Relaxed structures: Im-3m V(100) on Pm-3m SrZrO3(100)

2 cells of V(100) on 1 of SrZrO3(100), with [011] along [010]; the film is strained by −1.7% and −1.7% in the plane and +1.8% along its normal. The learned potential PET-MAD placed the film on the substrate, for up to three pairs of terminations. DFT then relaxed up to 6 Å on each side of the interface, with the rest of the substrate held and the rest of the film rigid, and the same atoms of each slab alone.

The interface (O15Sr5V16Zr5), relaxed in r2SCAN+rVV10:
41
Lattice="4.1398 0 0 0 4.1398 0 0 0 44.8" pbc="T T F"
O 2.052 2.053 6.896
Sr 0.012 0.011 7.206
Zr 2.069 2.069 8.921
O 4.137 2.063 8.978
O 2.067 4.137 8.977
O 2.069 2.069 11.053
Sr 0 4.137 11.113
O 2.07 0 13.108
O 0 2.07 13.108
Zr 2.07 2.07 13.108
Sr 0 0 15.178
O 2.07 2.07 15.178
O 2.07 0 17.248
O 0 2.07 17.248
Zr 2.07 2.07 17.248
Sr 0 0 19.318
O 2.07 2.07 19.318
O 0.002 2.033 21.39
Zr 2.069 2.07 21.385
O 2.078 4.13 21.388
Sr 4.126 0.058 23.467
O 2.075 2.037 23.45
O 2.072 0.003 25.514
Zr 2.067 2.077 25.518
O 4.138 2.065 25.513
V 2.073 0.006 27.541
V 4.137 2.066 27.541
V 2.073 2.071 28.843
V 0.003 0 29.018
V 2.074 0.001 30.46
V 0.005 2.07 30.46
V 0.006 0.001 31.967
V 2.077 2.071 32.006
V 2.078 0.003 33.45
V 0.008 2.073 33.45
V 0.007 0.002 34.999
V 2.077 2.071 34.999
V 0.006 2.067 36.514
V 2.076 4.137 36.514
V 2.072 2.064 37.892
V 0.002 4.134 37.892

The strained slab of Im-3m V(100) alone (V16), relaxed in r2SCAN+rVV10:
16
Lattice="4.1398 0 0 0 4.1398 0 0 0 24" pbc="T T F"
V 0.02 2.069 6.891
V 2.09 4.139 6.891
V 0.025 0.004 8.228
V 2.094 2.074 8.228
V 2.097 0.007 9.742
V 0.027 2.077 9.742
V 0.029 0.009 11.287
V 2.099 2.079 11.287
V 2.1 0.01 12.735
V 0.03 2.08 12.735
V 0.029 0.009 14.284
V 2.099 2.079 14.284
V 2.098 0.005 15.799
V 0.028 2.075 15.799
V 0.024 0.001 17.177
V 2.094 2.071 17.177

The interface (O15Sr5V16Zr5), relaxed in r2SCAN+rVV10:
41
Lattice="4.1398 0 0 0 4.1398 0 0 0 44.8" pbc="T T F"
Zr 2.068 2.065 6.842
O 0.002 2.064 6.856
O 2.075 4.136 6.855
Sr 4.132 4.134 8.676
O 2.075 2.068 8.796
O 0.004 2.07 10.882
Zr 2.071 2.069 10.887
O 2.084 4.139 10.884
Sr 0 0 12.933
O 2.07 2.07 12.933
O 2.07 0 15.003
O 0 2.07 15.003
Zr 2.07 2.07 15.003
Sr 0 0 17.073
O 2.07 2.07 17.073
O 2.07 0 19.143
O 0 2.07 19.143
Zr 2.07 2.07 19.143
O 2.105 2.106 21.208
Sr 4.11 4.096 21.172
O 0.017 2.058 23.248
O 2.094 4.136 23.238
Zr 2.075 2.044 23.292
Sr 4.111 4.016 25.069
O 2.141 2.201 25.368
V 2.15 2.184 27.325
V 0.131 0.222 27.884
V 2.177 0.123 28.911
V 0.095 2.225 28.917
V 0.099 0.122 30.466
V 2.17 2.195 30.512
V 2.171 0.113 32.001
V 0.1 2.185 32
V 0.098 0.104 33.462
V 2.168 2.174 33.462
V 2.167 0.102 35.011
V 0.097 2.172 35.011
V 0.096 0.098 36.526
V 2.166 2.168 36.526
V 2.161 0.095 37.904
V 0.091 2.165 37.904
